Relaxed surfaces of Y4MgS2 (Cmcm)

Miller indices refer to the conventional cell with roughly a = 3.9 Å, b = 12.9 Å, c = 13.5 Å. A slab's termination, or an adsorbate's site, needn't be the most stable one. Unless it was free, the lattice is the bulk crystal's, which may come from another functional.

A (130) slab (8 Mg, 16 S and 32 Y atoms), relaxed in PBEsol:
56
Lattice="8.7623 0 0 0 13.557 0 0 0 25.9195" pbc="T T F"
Mg 8.455 10.168 7.45
Y 2.82 10.168 7.998
S 3.426 7.541 8.129
S 3.426 12.794 8.129
Y 5.991 8.313 8.274
Y 5.991 12.023 8.274
S 7.015 0.86 8.737
S 7.015 5.918 8.737
Y 0.845 6.869 8.789
Y 0.845 13.467 8.789
Y 4.428 1.477 9.272
Y 4.428 5.301 9.272
Mg 1.868 3.389 9.358
Y 7.526 3.389 9.552
Y 0.292 10.168 10.523
Y 3.378 8.286 10.849
Mg 5.917 10.168 10.763
Y 3.378 12.049 10.849
S 0.779 7.606 11.303
S 0.779 12.73 11.303
Y 6.933 -0.001 11.471
Y 6.933 6.779 11.471
S 4.35 0.78 11.841
S 4.35 5.999 11.841
Y 1.789 1.544 12.035
Y 1.789 5.235 12.035
Y 4.95 3.389 12.119
Mg 7.993 3.389 12.563
Mg 3.258 10.168 13.357
Y 6.3 10.168 13.801
Y 0.699 8.322 13.884
Y 0.699 12.013 13.884
S 6.9 7.558 14.078
S 6.9 12.778 14.078
Y 4.317 0.001 14.448
Y 4.317 6.778 14.448
S 1.709 0.827 14.617
S 1.709 5.951 14.617
Y 7.872 1.508 15.071
Y 7.872 5.271 15.071
Mg 5.333 3.389 15.157
Y 2.196 3.389 15.397
Y 3.724 10.168 16.368
Y 6.822 8.256 16.647
Mg 0.62 10.168 16.562
Y 6.822 12.08 16.647
Y 1.643 0.09 17.131
Y 1.643 6.688 17.131
S 4.235 7.639 17.182
S 4.235 12.697 17.182
Y 5.259 1.534 17.646
Y 5.259 5.244 17.646
S 7.824 0.763 17.791
S 7.824 6.016 17.791
Y 8.43 3.389 17.922
Mg 2.795 3.389 18.47

A (023) slab (12 Mg, 24 S and 48 Y atoms), relaxed in PBEsol:
84
Lattice="7.8605 0 0 1.9651 23.7064 0 0 0 26.4214" pbc="T T F"
Y 3.933 2.477 8.018
Y 7.857 2.547 8.047
Y 1.966 19.843 8.006
Y 3.809 23.225 8.124
Y 7.982 23.224 8.124
Y 7.863 6.934 8.918
Y 3.928 6.963 8.908
S 1.96 8.775 9
S 5.9 8.775 8.988
S 4.024 20.778 9.217
S 7.766 20.776 9.215
Mg 1.968 16.729 9.351
Mg 2.004 4.434 9.453
Mg 5.857 4.439 9.461
S 3.931 0.401 9.636
S 7.86 0.49 9.743
S 1.965 12.441 9.718
S 5.895 12.463 9.742
Mg 5.893 16.733 9.695
Y 3.935 10.503 9.86
Y 7.856 10.503 9.86
Y 3.908 14.218 10.236
Y 7.883 14.218 10.235
Y 1.964 21.773 10.846
Y 5.896 21.757 10.817
Y 3.77 18.733 11.022
Y 8.021 18.73 11.021
Y 1.985 1.45 11.295
Y 5.875 1.449 11.297
Y 1.961 7.869 11.699
Y 5.899 7.86 11.689
Y 3.924 4.867 11.888
Y 7.867 4.855 11.868
Y 1.966 12.251 12.49
Y 5.895 12.276 12.516
S 3.929 14.072 12.868
S 7.862 14.072 12.866
S 3.925 2.406 12.968
S 7.865 2.399 12.955
Mg 3.947 9.818 13.129
Mg 7.845 9.823 13.133
Y 1.965 15.953 13.211
Y 5.895 15.953 13.211
Mg 3.946 22.084 13.289
Mg 7.844 22.089 13.292
S 1.96 5.802 13.466
S 5.9 5.795 13.453
S 3.928 17.835 13.555
S 7.862 17.835 13.554
Y 5.896 19.631 13.906
Y 1.965 19.656 13.931
Y 5.902 3.333 14.533
Y 1.959 3.346 14.554
Y 3.926 0.34 14.732
Y 7.864 0.332 14.722
Y 3.951 6.752 15.124
Y 7.84 6.751 15.127
Y 3.77 13.177 15.401
Y 8.021 13.174 15.399
Y 1.967 10.134 15.575
Y 5.894 10.15 15.605
Y 3.908 17.689 16.187
Y 7.883 17.689 16.185
Y 3.935 21.404 16.562
Y 7.856 21.404 16.561
S 1.966 7.711 16.679
Mg 5.898 15.174 16.726
S 5.895 19.444 16.679
S 1.965 19.466 16.704
S 5.895 7.8 16.785
Mg 3.969 3.762 16.961
Mg 7.822 3.766 16.968
Mg 1.962 15.178 17.07
S 4.025 11.131 17.206
S 7.767 11.129 17.205
S 1.97 23.132 17.421
S 5.891 23.132 17.434
Y 5.898 1.238 17.514
Y 1.963 1.266 17.503
Y 3.809 8.683 18.298
Y 7.982 8.682 18.297
Y 1.968 5.654 18.374
Y 5.892 5.724 18.403
Y 1.964 12.064 18.416

A (011) slab (6 Mg, 12 S and 24 Y atoms), relaxed in PBEsol with the first 20 atoms held:
42
Lattice="3.9303 0 0 0 18.7585 0 0 0 29.591" pbc="T T F"
S 1.965 3.43 11.946
Y 0 16.58 12.116
Y 1.965 9.982 12.335
Mg 0 7.485 12.414
Y 1.965 0.828 12.571
S 0 11.679 13.026
Y 0 4.062 13.738
Y 1.965 13.441 13.738
S 0 15.203 14.449
Y 1.965 7.295 14.905
Mg 0 0.638 15.062
Y 1.965 16.9 15.141
Y 0 10.302 15.36
S 1.965 4.694 15.53
S 0 7.91 16.631
Y 1.965 2.301 16.801
Y 0 14.462 17.02
Mg 1.965 11.966 17.099
Y 0 5.309 17.256
S 1.965 16.16 17.711
Mg 1.965 2.642 7.596
Y 0 5.493 7.846
S 1.965 7.262 8.227
Y 1.965 18.363 9.279
Y 0 8.809 9.382
S 1.965 10.737 9.652
Mg 1.965 15.078 10.114
Y 0 2.819 10.152
Y 0 12.369 10.484
Y 1.965 5.826 10.695
S 0 0.23 10.886
Y 0 18.057 18.2
Y 1.965 8.519 18.438
S 1.965 0.867 19.305
Y 0 11.793 19.572
Y 0 2.66 19.72
Mg 1.965 5.237 19.708
Y 1.965 14.687 19.965
S 0 9.211 20.194
S 1.965 12.393 21.331
Y 0 6.883 21.459
Y 1.965 9.788 21.892

A (013) slab (10 Mg, 20 S and 40 Y atoms), relaxed in PBEsol with the first 26 atoms held:
70
Lattice="3.9303 0 0 0 41.1897 0 0 0 25.7972" pbc="T T F"
S 0 14.755 11.041
Y 1.965 22.428 10.954
S 1.965 11.39 11.524
Y 0 3.716 11.611
Mg 0 24.7 11.746
Y 0 19.543 11.917
Y 0 40.446 12.025
S 1.965 38.62 12.181
Y 1.965 16.133 12.349
Y 0 36.728 12.349
S 1.965 34.835 12.517
Y 0 33.009 12.674
Y 0 12.723 12.781
Mg 0 7.565 12.952
Y 0 28.549 13.088
S 1.965 20.876 13.175
Y 1.965 9.838 13.744
S 0 17.511 13.657
Mg 1.965 30.822 13.88
Y 1.965 25.664 14.051
Y 1.965 5.378 14.158
S 0 3.552 14.315
Y 1.965 1.659 14.483
Y 0 22.254 14.483
S 0 40.956 14.651
Y 1.965 39.13 14.807
Y 0 7.141 7.71
S 1.965 26.34 7.784
Y 0 28.156 7.897
S 1.965 22.593 8.105
Y 0 0.657 8.342
Y 1.965 3.861 8.288
Y 0 24.49 8.449
Y 0 20.819 8.513
S 1.965 8.708 8.71
Mg 0 36.656 8.79
Y 0 16.276 8.872
S 0 5.253 9.469
Y 1.965 39.091 9.497
Y 1.965 13.413 9.741
Mg 1.965 18.527 9.689
S 0 32.505 9.911
Y 1.965 34.324 9.937
Y 0 9.878 10.297
S 0 28.732 10.43
Y 1.965 30.635 10.38
Y 1.965 26.898 10.527
Y 1.965 6.673 10.617
Mg 1.965 1.4 10.73
Mg 1.965 13.776 14.994
Y 1.965 18.9 14.989
Y 1.965 34.706 15.186
S 0 26.953 15.333
S 1.965 23.659 15.741
Y 0 16.034 15.865
Y 0 7.816 16.243
Y 0 11.492 16.185
Mg 0 37.182 16.323
Y 0 31.763 16.519
S 1.965 9.711 16.587
Y 1.965 28.406 16.578
Y 0 4.173 16.879
S 1.965 5.984 16.887
Y 0 24.876 17.097
S 1.965 33.278 17.339
Y 0 40.566 17.267
Mg 0 19.116 17.532
Y 1.965 21.803 17.61
Mg 1.965 1.79 17.91
S 0 29.55 17.896

A (116) slab (12 Mg, 24 S and 48 Y atoms), relaxed in PBEsol:
84
Lattice="6.7738 0 0 0.0675 26.3265 0 0 0 27.2518" pbc="T T F"
Y 2.116 24.545 7.899
Mg 1.281 1.487 8.004
S 3.19 22.117 8.208
S 5.798 5.156 8.624
S 3.227 8.349 8.599
Y 5.215 0.106 8.689
Y 3.799 3.456 8.816
Y 5.385 9.83 8.829
Y 1.055 6.84 9.115
Y 3.759 13.112 9.185
Y 4.402 19.934 9.326
Mg 0.715 12.22 9.375
S 5.472 17.459 9.364
Y 1.172 21.467 9.853
Y 6.615 15.151 10.02
S 2.156 19.018 10.231
Mg 0.206 24.458 10.286
Y 4.454 6.702 10.371
S 2.363 5.006 10.486
Y 4.064 23.416 10.506
Y 0.083 3.527 10.617
Y 2.416 0.274 10.716
S 4.665 1.83 10.656
Y 2.587 9.976 10.739
Y 3.402 16.755 11.037
S 4.523 14.272 11.401
Mg 6.62 8.754 11.524
Y 6.75 18.324 11.631
Y 5.555 11.784 11.84
Mg 5.779 21.344 12.105
S 1.108 15.923 12.21
Y 3.327 3.371 12.386
S 1.104 1.846 12.489
Y 5.648 0.246 12.607
Y 1.664 6.494 12.715
Y 2.279 13.487 12.688
Y 2.934 20.178 12.669
S 3.491 24.979 12.667
Y 1.337 23.391 12.902
Mg 5.474 5.625 13.177
S 3.331 11.012 13.174
Y 5.807 15.024 13.585
Y 4.387 8.611 13.667
S 0.089 12.623 14.078
Mg 4.72 18.01 14.075
Y 2.083 0.244 14.35
Y 1.757 17.141 14.537
Y 0.487 3.458 14.583
Y 1.142 10.148 14.564
Y 4.546 23.39 14.645
S 6.771 24.983 14.584
S 2.316 21.789 14.763
Y 0.094 20.265 14.866
S 2.313 7.712 15.042
Mg 4.416 2.291 15.147
Y 4.639 11.852 15.412
Y 3.444 5.311 15.621
Mg 3.574 14.881 15.728
S 5.671 9.364 15.851
Y 0.019 6.88 16.215
Y 0.834 13.659 16.512
Y 1.004 23.361 16.536
Y 3.337 20.109 16.635
S 5.529 21.805 16.595
Y 6.13 0.22 16.746
S 1.058 18.629 16.765
Y 5.74 16.933 16.881
S 1.265 4.617 17.021
Mg 3.282 25.504 16.966
Y 3.579 8.484 17.232
Y 2.249 2.168 17.399
Y 5.792 3.701 17.926
S 4.723 6.177 17.888
Mg 2.706 11.415 17.877
Y 6.435 10.523 18.067
Y 2.365 16.795 18.137
Y 4.81 13.805 18.423
Y 6.395 20.18 18.436
S 4.397 18.48 18.628
Y 4.979 23.53 18.563
S 0.194 15.286 18.653
S 0.23 1.518 19.043
Mg 2.14 22.148 19.248
Y 1.372 25.417 19.353

A (023) slab (6 Mg, 12 S and 24 Y atoms), relaxed in PBEsol with the first 16 atoms held:
42
Lattice="3.9303 0 0 1.9651 23.7064 0 0 0 26.0649" pbc="T T F"
Y 3.93 18.71 11.001
Y 1.965 1.441 11.357
Y 1.965 7.879 11.714
Y 3.93 4.841 11.862
Y 1.965 12.285 12.519
S 3.93 14.086 12.862
S 3.93 2.415 12.989
Mg 3.93 9.854 13.09
Y 1.965 15.953 13.211
Mg 3.93 22.053 13.331
S 1.965 5.786 13.433
S 3.93 17.821 13.56
Y 1.965 19.622 13.902
Y 1.965 3.359 14.56
Y 3.93 0.321 14.708
Y 3.93 6.759 15.064
Y 3.93 2.545 8.036
Y 1.965 19.9 7.97
Y 3.93 23.2 8.087
Y 3.93 6.973 8.923
S 1.965 8.796 9.007
Mg 1.965 16.833 9.344
S 3.93 20.874 9.404
Mg 1.965 4.462 9.451
S 3.93 0.479 9.681
S 1.965 12.481 9.733
Y 3.93 10.533 9.851
Y 3.93 14.248 10.237
Y 1.965 21.838 10.895
Y 3.93 13.101 15.394
Y 1.965 10.123 15.574
Y 3.93 17.765 16.199
Mg 1.965 15.3 16.647
Y 3.93 21.425 16.582
S 1.965 7.72 16.695
S 1.965 19.503 16.698
Mg 3.93 3.787 16.965
S 3.93 11.037 17.161
S 1.965 23.155 17.429
Y 1.965 1.272 17.493
Y 3.93 8.622 18.249
Y 1.965 5.698 18.406

A (001) slab (4 Mg, 8 S and 16 Y atoms), relaxed in PBEsol:
28
Lattice="3.9303 0 0 0 12.9649 0 0 0 28.857" pbc="T T F"
Mg 1.965 4.821 7.172
Y 0 7.19 7.959
Y 0 3.574 9.496
Y 1.965 9.85 9.472
S 1.965 1.778 10.076
S 0 8.246 10.364
Y 1.965 6.498 11.126
Y 0 0.144 11.158
S 1.965 11.29 11.75
S 0 4.74 11.866
Y 1.965 3.044 12.527
Y 0 9.64 12.574
Mg 0 1.446 14.441
Y 0 5.499 14.443
Mg 1.965 7.928 14.416
Y 1.965 11.981 14.414
Y 1.965 3.157 16.283
Y 0 9.527 16.33
S 1.965 11.222 16.992
S 0 4.807 17.107
Y 0 0.015 17.731
Y 1.965 6.626 17.699
S 1.965 1.764 18.493
S 0 8.26 18.781
Y 0 3.368 19.386
Y 1.965 10.056 19.362
Y 1.965 0.708 20.899
Mg 0 11.303 21.685

A (001) slab (2 Mg, 4 S and 8 Y atoms), relaxed in PBEsol with the first 6 atoms held:
14
Lattice="3.9303 0 0 1.9651 6.4825 0 0 0 26.9981" pbc="T T F"
Y 0 0 11.039
S 3.93 4.751 11.821
Y 1.965 3.078 12.57
Mg 3.93 1.409 14.429
Y 3.93 5.485 14.429
Y 1.965 3.078 16.287
Mg 1.965 4.572 7.195
Y 1.965 0.796 7.855
Y 3.93 3.436 9.468
S 1.965 1.755 10.296
S 3.93 4.782 16.998
Y 3.93 0.074 17.735
S 1.965 1.752 18.751
Y 3.93 3.516 19.256

A (012) slab (8 Mg, 16 S and 32 Y atoms), relaxed in PBEsol with the first 18 atoms held:
56
Lattice="3.9303 0 0 0 29.26 0 0 0 27.9671" pbc="T T F"
Y 0 13.407 11.769
Mg 1.965 28.402 11.96
S 1.965 21.01 12.802
S 0 24.41 12.815
Mg 0 17.019 13.657
Y 1.965 2.754 13.848
Y 1.965 7.226 14.089
S 0 9.056 14.2
Y 0 22.146 14.24
Y 1.965 10.953 14.31
Y 1.965 25.583 14.31
S 0 12.849 14.42
Y 0 29.019 14.38
Y 1.965 14.679 14.531
Y 1.965 19.151 14.772
Mg 0 4.887 14.963
S 1.965 0.895 15.819
S 0 26.755 15.805
Mg 0 5.59 7.891
Y 1.965 20.439 7.881
S 0 26.808 8.016
Y 1.965 24.989 8.17
S 0 1.284 8.276
Y 0 17.546 8.397
Y 1.965 3.081 8.565
Y 1.965 28.636 8.65
Y 1.965 7.878 8.92
Mg 0 22.56 9.026
S 0 15.279 9.774
S 1.965 18.636 9.826
Mg 1.965 11.125 10.292
Y 0 26.245 10.81
Y 0 1.478 11.059
S 1.965 3.314 11.204
Y 1.965 16.381 11.23
Y 0 5.232 11.276
Y 0 19.857 11.267
Y 1.965 23.284 11.372
S 1.965 7.126 11.452
Y 0 8.983 11.546
Mg 1.965 22.824 16.591
Y 0 8.532 16.847
Y 0 12.987 17.047
Y 0 16.741 16.954
Y 0 2.179 17.234
Y 1.965 5.355 17.339
S 1.965 14.813 17.316
Y 1.965 27.884 17.273
Y 0 20.388 17.423
S 1.965 18.569 17.572
Y 0 24.928 17.727
Mg 1.965 10.54 18.34
S 0 6.57 18.629
S 1.965 3.108 18.981
Y 1.965 7.582 20.051
Y 0 4.524 20.208

A (045) slab (10 Mg, 20 S and 40 Y atoms), relaxed in PBEsol with the first 30 atoms held:
70
Lattice="3.9303 0 0 1.9651 42.2579 0 0 0 26.977" pbc="T T F"
Mg 1.965 16.01 11.425
S 3.93 20.092 11.44
Y 1.965 0.623 11.809
Y 3.93 13.538 11.78
Y 1.965 29.966 11.838
S 1.965 23.411 12.178
Mg 3.93 27.493 12.194
S 3.93 31.729 12.338
Y 3.93 3.965 12.61
Y 1.965 7.005 12.729
Y 1.965 33.559 12.849
Y 3.93 17.856 12.969
Y 1.965 20.895 13.088
S 3.93 35.389 13.361
S 3.93 1.45 13.52
Mg 3.93 39.625 13.505
Y 1.965 11.323 13.918
Y 3.93 24.238 13.889
Y 1.965 37.153 13.86
S 1.965 4.768 14.258
Mg 3.93 8.851 14.273
S 3.93 13.087 14.417
Y 1.965 27.58 14.69
Y 3.93 30.62 14.809
Y 1.965 14.916 14.929
Y 1.965 41.471 15.049
Y 1.965 2.252 15.168
S 3.93 16.746 15.441
Mg 3.93 20.982 15.584
S 1.965 25.065 15.6
Mg 1.965 22.09 7.946
Y 3.93 24.978 7.879
Y 1.965 37.938 7.972
S 1.965 26.781 8.053
Y 3.93 41.205 8.385
Y 3.93 2.001 8.618
Y 3.93 28.453 9.031
S 1.965 30.398 9.081
Mg 1.965 34.759 9.066
S 3.93 38.771 9.493
Y 3.93 32.114 9.737
Y 3.93 6.369 9.878
Y 1.965 19.217 9.966
S 1.965 8.179 10.12
S 1.965 42.052 10.061
Mg 1.965 3.816 10.169
Y 3.93 22.595 10.458
Y 1.965 25.643 10.671
Y 3.93 36.466 10.894
Y 3.93 9.846 11.1
Y 1.965 39.605 11.058
S 1.965 11.797 11.158
Y 1.965 18.507 15.831
Y 3.93 5.588 15.997
Y 3.93 35.104 15.984
S 3.93 28.351 16.348
Mg 1.965 32.633 16.302
S 1.965 36.794 16.632
Y 3.93 38.717 16.687
Y 1.965 8.97 16.771
Y 3.93 11.929 16.831
Y 1.965 22.88 17.08
Y 3.93 25.842 17.224
Mg 3.93 2.486 17.617
S 1.965 6.469 17.666
S 1.965 40.367 17.683
Y 3.93 42.176 17.905
S 3.93 9.769 18.445
Y 1.965 4.306 19.197
Y 3.93 7.237 19.289

A (025) slab (10 Mg, 20 S and 40 Y atoms), relaxed in PBEsol with the first 25 atoms held:
70
Lattice="3.9303 0 0 1.9651 35.1333 0 0 0 27.7051" pbc="T T F"
Mg 1.965 0.757 11.622
Y 1.965 5.915 11.765
Y 3.93 2.977 12.551
S 3.93 14.029 12.653
S 3.93 31.801 12.739
Y 1.965 33.633 12.693
S 3.93 28.003 12.844
Y 1.965 29.902 12.791
S 1.965 10.641 12.93
Y 1.965 26.171 12.889
Y 1.965 21.694 13.032
Y 3.93 18.756 13.818
Y 1.965 15.326 14.042
Mg 3.93 23.914 13.961
Mg 3.93 6.737 14.124
Y 3.93 11.896 14.266
Y 1.965 8.957 15.052
S 3.93 2.648 15.24
Y 1.965 4.481 15.195
S 1.965 20.01 15.154
Y 1.965 0.749 15.293
S 1.965 33.983 15.346
S 3.93 16.622 15.431
Y 3.93 32.151 15.391
Y 3.93 27.674 15.533
S 3.93 2.371 7.637
S 3.93 19.766 7.61
S 3.93 16.005 7.651
Y 1.965 21.573 7.819
Y 1.965 14.204 7.952
S 3.93 33.773 7.985
Y 1.965 9.696 8.08
Y 1.965 17.873 8.145
Y 3.93 6.792 8.741
Y 3.93 0.089 8.895
Mg 3.93 11.883 9.044
Y 1.965 3.355 9.073
Mg 1.965 29.846 9.309
S 1.965 8.011 10.139
S 1.965 25.749 10.099
Y 3.93 32.27 10.079
Y 3.93 27.54 10.239
S 3.93 4.69 10.437
Y 3.93 20.138 10.379
S 1.965 21.973 10.382
Y 3.93 23.869 10.434
Y 3.93 15.662 10.479
Y 1.965 12.777 11.313
Y 3.93 9.352 11.495
Mg 1.965 17.875 11.478
Y 1.965 24.76 16.32
Mg 1.965 12.827 16.543
Y 3.93 21.341 16.497
Mg 1.965 29.935 16.537
Y 1.965 17.921 16.834
Y 3.93 6.79 17.427
Y 3.93 10.463 17.579
Y 3.93 15.024 17.555
S 3.93 25.995 17.674
Y 3.93 3.107 17.844
S 1.965 8.661 17.887
S 1.965 22.645 17.874
S 1.965 4.922 17.959
Y 1.965 33.413 17.995
Mg 1.965 0.691 18.805
Y 1.965 27.455 18.798
Y 3.93 30.593 18.967
Y 3.93 23.824 19.272
Mg 3.93 18.033 19.381
Y 1.965 20.709 19.645

A (012) slab (8 Mg, 16 S and 32 Y atoms), relaxed in PBEsol:
56
Lattice="3.9303 0 0 0 29.26 0 0 0 27.3006" pbc="T T F"
S 0 1.081 7.642
Mg 0 23.382 7.793
Y 1.965 9.039 8.667
Y 0 28.061 8.861
Y 1.965 2.178 9.049
Y 0 6.084 9.025
S 0 15.472 9.005
Y 1.965 13.643 9.109
S 0 19.248 9.318
Y 1.965 21.134 9.551
Y 1.965 17.278 9.671
Y 1.965 24.973 9.738
Mg 0 11.15 9.87
S 0 3.672 10.323
S 1.965 7.146 10.523
Mg 1.965 28.934 11.277
Y 1.965 4.826 11.801
Y 0 14.846 11.78
Y 0 8.35 12
Y 0 19.238 12.078
S 1.965 21.053 12.201
Y 1.965 11.847 12.252
Y 0 26.654 12.289
Y 0 1.872 12.444
Y 0 22.929 12.371
S 1.965 24.83 12.381
Mg 1.965 16.929 13.077
S 1.965 9.489 13.563
S 0 12.953 13.738
Mg 0 5.513 14.223
Y 1.965 20.57 14.856
S 0 26.872 14.92
Y 1.965 28.773 14.929
Y 0 10.595 15.048
Y 1.965 25.048 15.012
S 0 1.388 15.1
Y 1.965 3.204 15.222
Y 1.965 14.092 15.3
Y 1.965 7.596 15.521
Y 0 17.616 15.5
Mg 0 22.768 16.023
S 0 15.296 16.778
S 1.965 18.77 16.977
Mg 1.965 11.292 17.43
Y 0 5.163 17.63
Y 0 26.728 17.563
Y 0 1.308 17.749
S 1.965 3.194 17.982
Y 0 8.799 18.191
S 1.965 6.97 18.295
Y 1.965 16.358 18.275
Y 0 20.264 18.252
Y 1.965 23.641 18.439
Y 0 13.403 18.634
Mg 1.965 28.319 19.508
S 1.965 21.361 19.658

A (021) slab (4 Mg, 8 S and 16 Y atoms), relaxed in PBEsol with the first 10 atoms held:
28
Lattice="3.9303 0 0 1.9651 15.0272 0 0 0 26.6743" pbc="T T F"
Y 1.965 14.336 11.327
Y 1.965 9 11.572
S 1.965 11.666 11.789
S 3.93 4.249 11.99
Y 1.965 5.646 13.176
Mg 1.965 0.347 13.498
Y 3.93 11.708 13.689
Mg 3.93 8.043 13.879
Y 3.93 2.744 14.202
S 1.965 4.141 15.388
Mg 1.965 12.185 7.395
Mg 1.965 5.304 8.003
Y 1.965 8.77 8.065
Y 3.93 14.852 8.489
S 3.93 1.386 9.375
S 3.93 8.96 9.78
Y 3.93 11.636 9.906
Y 3.93 6.305 10.249
Y 1.965 2.756 10.754
S 1.965 11.725 15.592
Y 1.965 14.408 15.773
Y 1.965 9.047 16.053
Y 3.93 5.775 16.433
Y 1.965 2.018 17.067
Y 3.93 11.774 17.371
S 3.93 14.442 17.645
S 1.965 6.908 17.976
Y 3.93 8.501 18.783

A (133) slab (10 Mg, 20 S and 40 Y atoms), relaxed in PBEsol with the first 27 atoms held:
70
Lattice="8.7623 0 0 -0.8293 16.1209 0 0 0 28.1447" pbc="T T F"
S 0.87 13.141 11.803
Y 3.348 4.155 11.859
Y 3.474 13.955 11.984
Y 4.428 7.634 12.108
S 6.077 14.768 12.164
Y -0.126 15.576 12.293
S 0.788 4.607 12.54
Mg 3.26 1.197 13.02
Y 6.363 1.108 13.159
Y 6.947 5.108 13.206
Y 7.532 9.108 13.253
Mg 1.872 9.018 13.392
S 4.344 5.609 13.872
Y 4.428 10.761 14.12
S 6.988 11.568 14.249
Y 0.704 2.581 14.304
Y 0.829 12.381 14.429
Y 1.784 6.061 14.553
S 3.433 13.195 14.609
Y 5.992 14.002 14.738
S 6.906 3.033 14.986
Mg -0.213 15.745 15.465
Y 2.889 15.655 15.604
Y 4.303 3.534 15.651
Y 4.887 7.534 15.698
Mg 7.99 7.445 15.838
S 1.7 4.035 16.317
S 5.779 7.589 7.688
Mg 7.282 12.294 8.508
Y 3.462 8.359 8.729
Y 4.14 12.314 8.694
S 0.824 8.655 8.915
S 3.545 14.817 9.193
Y 0.999 14.014 9.343
Y 5.859 5.691 9.475
Y 7.006 9.104 9.49
S 0.769 0.333 9.579
Y 6.131 15.555 9.703
Y 3.324 0.975 9.977
S 3.328 6.122 10.069
Mg 5.869 2.677 10.54
Y 1.378 10.715 10.635
Y 0.157 2.662 10.804
Y 0.855 6.842 10.936
Mg 4.506 10.53 11.041
S 6.962 7.182 11.384
Y 7.04 12.337 11.604
Y 1.765 9.174 16.59
S 4.352 9.996 16.632
Y 6.873 1.042 16.771
Y 6.961 10.795 16.908
Y 7.882 4.475 17.006
S 0.812 11.641 17.011
Y 3.413 12.434 17.255
S 4.309 1.463 17.392
Mg 6.019 14.175 17.736
Y 1.674 1.9 17.962
Y 2.335 5.963 18.088
Y 0.365 14.047 18.1
Mg 5.393 5.976 18.328
S 7.888 2.492 18.821
Y 7.932 7.724 18.872
Y 4.3 9.244 19.127
Y 3.471 15.543 19.106
Y 5.314 2.977 19.278
S 1.734 8.332 19.291
Y 0.681 10.804 19.495
S 6.883 10.001 19.676
Y 6.318 12.505 20.182
Mg 3.16 12.504 20.393

A (132) slab (8 Mg, 16 S and 32 Y atoms), relaxed in PBEsol:
56
Lattice="8.7623 0 0 -3.4736 14.7517 0 0 0 25.6572" pbc="T T F"
Y 2.297 9.873 7.951
S -0.194 10.682 8.189
Mg 4.672 0.568 8.269
Y 1.504 0.63 8.572
S 0.873 3.19 8.61
S 6.002 4.905 8.651
Y 7.067 2.452 8.901
Y 6.077 11.39 9.044
Y 3.443 3.996 9.083
Y -0.208 5.548 9.104
S 3.362 11.894 9.184
Mg 2.34 7.197 9.37
Y 5.367 7.398 9.473
Y 0.806 12.436 9.96
Y -0.142 8.981 10.344
Y 3.961 14.154 10.544
S 6.039 9.557 10.91
Mg -1.738 13.993 11.205
Y 4.36 1.18 11.299
Y 6.006 4.477 11.435
Y 3.426 10.158 11.422
S 6.957 1.948 11.495
Y 0.792 2.811 11.467
S 3.423 3.643 11.696
S 0.846 10.742 12.066
Mg -0.181 6.244 12.198
Y 2.948 6.217 12.187
Y -1.699 11.28 12.672
Y 6.002 7.907 12.985
Mg 4.484 12.944 13.459
Y 1.355 12.97 13.471
S 3.457 8.445 13.591
S 4.354 0.792 13.961
Y 6.985 1.624 14.19
S 0.819 2.487 14.162
Y 0.877 9.029 14.236
Y -1.703 14.711 14.223
Y 3.416 3.256 14.359
Mg 6.041 5.194 14.452
S -1.736 9.631 14.748
Y 0.342 5.033 15.113
Y 4.444 10.206 15.313
Y 3.497 6.751 15.697
Y -1.064 11.789 16.184
Mg 1.963 11.99 16.288
S 0.941 7.294 16.473
Y 4.333 0.439 16.574
Y -1.774 7.797 16.613
Y 4.511 13.639 16.553
Y 0.709 1.983 16.757
S 6.903 1.246 17.047
S -1.699 14.282 17.006
Y 6.273 3.805 17.085
Mg 3.105 3.868 17.388
S 4.497 8.505 17.468
Y 2.006 9.314 17.706
